Relaxed surfaces of Er3Ru2Ge2Ga (C2/m)

Miller indices refer to the conventional cell with roughly a = 10.7 Å, b = 4.2 Å, c = 13.9 Å, beta = 90.3°. A slab's termination, or an adsorbate's site, needn't be the most stable one. Unless it was free, the lattice is the bulk crystal's, which may come from another functional.

A (100) slab (12 Er, 4 Ga, 8 Ge and 8 Ru atoms), relaxed in RPBE:
32
Lattice="4.2833 0 0 0 14.1595 0 0 0 24.3549" pbc="T T F"
Er 0 1.571 7.932
Er 0 5.593 7.85
Ge 2.142 7.724 7.962
Ga 2.142 13.504 8.025
Er 2.142 10.586 8.371
Ge 2.142 3.61 8.581
Ru 0 8.209 9.113
Ru 0 12.876 9.132
Ru 2.142 1.265 9.777
Ru 2.142 5.917 9.834
Ge 0 10.556 10.398
Er 0 3.538 10.688
Ga 0 0.536 10.929
Ge 0 6.499 10.939
Er 2.142 8.645 11.306
Er 2.142 12.563 11.252
Er 2.142 5.515 13.049
Er 2.142 1.597 13.103
Ge 0 7.66 13.416
Ga 0 13.624 13.426
Er 0 10.621 13.667
Ge 0 3.603 13.957
Ru 2.142 8.242 14.521
Ru 2.142 12.894 14.578
Ru 0 1.283 15.222
Ru 0 5.95 15.242
Ge 2.142 10.549 15.774
Er 2.142 3.573 15.984
Ga 2.142 0.655 16.33
Ge 2.142 6.436 16.393
Er 0 12.589 16.423
Er 0 8.566 16.505

A (100) slab with N added as an adsorbate (24 Er, 8 Ga, 16 Ge, 1 N and 16 Ru atoms), relaxed in RPBE with the first 36 atoms held:
65
Lattice="8.5667 0 0 0 14.1595 0 0 0 24.3549" pbc="T T F"
Er 0 5.593 6.6
Er 4.283 5.593 6.6
Er 0 1.571 6.682
Er 4.283 1.571 6.682
Ge 2.142 7.724 6.712
Ge 6.425 7.724 6.712
Ga 2.142 13.504 6.775
Ga 6.425 13.504 6.775
Er 2.142 10.586 7.121
Er 6.425 10.586 7.121
Ge 2.142 3.61 7.331
Ge 6.425 3.61 7.331
Ru 0 8.209 7.863
Ru 4.283 8.209 7.863
Ru 0 12.876 7.882
Ru 4.283 12.876 7.882
Ru 2.142 1.265 8.527
Ru 6.425 1.265 8.527
Ru 2.142 5.917 8.584
Ru 6.425 5.917 8.584
Ge 0 10.556 9.148
Ge 4.283 10.556 9.148
Er 0 3.538 9.438
Er 4.283 3.538 9.438
Ga 0 0.536 9.679
Ga 4.283 0.536 9.679
Ge 0 6.499 9.689
Ge 4.283 6.499 9.689
Er 2.142 12.563 10.002
Er 6.425 12.563 10.002
Er 2.142 8.645 10.056
Er 6.425 8.645 10.056
Er 2.142 5.515 11.799
Er 6.425 5.515 11.799
Er 2.142 1.597 11.853
Er 6.425 1.597 11.853
Ge 0 7.666 12.154
Ge 4.279 7.676 12.174
Ga 0.002 13.65 12.19
Ga 4.301 13.644 12.195
Er 0.075 10.636 12.349
Er 4.094 10.647 12.353
Ge 0.002 3.608 12.739
Ge 4.284 3.598 12.674
Ru 6.432 8.225 13.289
Ru 2.118 8.255 13.296
Ru 2.127 12.845 13.301
Ru 6.445 12.87 13.343
Ru 0.001 1.307 13.974
Ru 4.31 1.295 14.024
Ru 8.557 5.947 13.952
Ru 4.276 5.951 13.993
Ge 6.359 10.539 14.249
Ge 2.154 10.55 14.502
Er 2.188 3.545 14.741
Er 6.382 3.534 14.739
Ga 2.139 0.643 15.062
Ga 6.469 0.641 15.109
Ge 2.117 6.4 15.121
Ge 6.445 6.392 15.118
Er 4.304 12.655 15.117
Er 4.291 8.5 15.209
Er 0.078 8.645 15.4
Er 0.089 12.501 15.352
N 0.835 10.573 15.983

A (100) slab with N added as an adsorbate (24 Er, 8 Ga, 16 Ge, 1 N and 16 Ru atoms), relaxed in RPBE with the first 36 atoms held:
65
Lattice="8.5667 0 0 0 14.1595 0 0 0 24.3549" pbc="T T F"
Er 0 5.593 6.6
Er 4.283 5.593 6.6
Er 0 1.571 6.682
Er 4.283 1.571 6.682
Ge 2.142 7.724 6.712
Ge 6.425 7.724 6.712
Ga 2.142 13.504 6.775
Ga 6.425 13.504 6.775
Er 2.142 10.586 7.121
Er 6.425 10.586 7.121
Ge 2.142 3.61 7.331
Ge 6.425 3.61 7.331
Ru 0 8.209 7.863
Ru 4.283 8.209 7.863
Ru 0 12.876 7.882
Ru 4.283 12.876 7.882
Ru 2.142 1.265 8.527
Ru 6.425 1.265 8.527
Ru 2.142 5.917 8.584
Ru 6.425 5.917 8.584
Ge 0 10.556 9.148
Ge 4.283 10.556 9.148
Er 0 3.538 9.438
Er 4.283 3.538 9.438
Ga 0 0.536 9.679
Ga 4.283 0.536 9.679
Ge 0 6.499 9.689
Ge 4.283 6.499 9.689
Er 2.142 12.563 10.002
Er 6.425 12.563 10.002
Er 2.142 8.645 10.056
Er 6.425 8.645 10.056
Er 2.142 5.515 11.799
Er 6.425 5.515 11.799
Er 2.142 1.597 11.853
Er 6.425 1.597 11.853
Ge 0.019 7.673 12.161
Ge 4.265 7.673 12.161
Ga 4.322 13.642 12.229
Ga 8.528 13.642 12.229
Er 0.142 10.655 12.415
Er 4.142 10.655 12.415
Ge 0.009 3.617 12.689
Ge 4.274 3.617 12.689
Ru 2.142 12.75 13.111
Ru 6.425 8.167 13.235
Ru 2.142 8.249 13.323
Ru 6.425 12.947 13.441
Ru 4.342 1.337 13.987
Ru 8.508 1.337 13.987
Ru 4.29 5.951 13.981
Ru 8.56 5.951 13.981
Ge 6.425 10.483 14.287
Ge 2.142 10.566 14.632
Er 2.142 3.51 14.735
Er 6.425 3.55 14.718
Ga 2.142 0.555 14.852
Ge 2.142 6.377 15.104
Ge 6.425 6.413 15.137
Er 0.004 8.567 15.23
Er 4.279 8.567 15.23
Ga 6.425 0.722 15.337
Er 4.349 12.57 15.364
Er 8.501 12.57 15.364
N 6.425 12.98 15.791
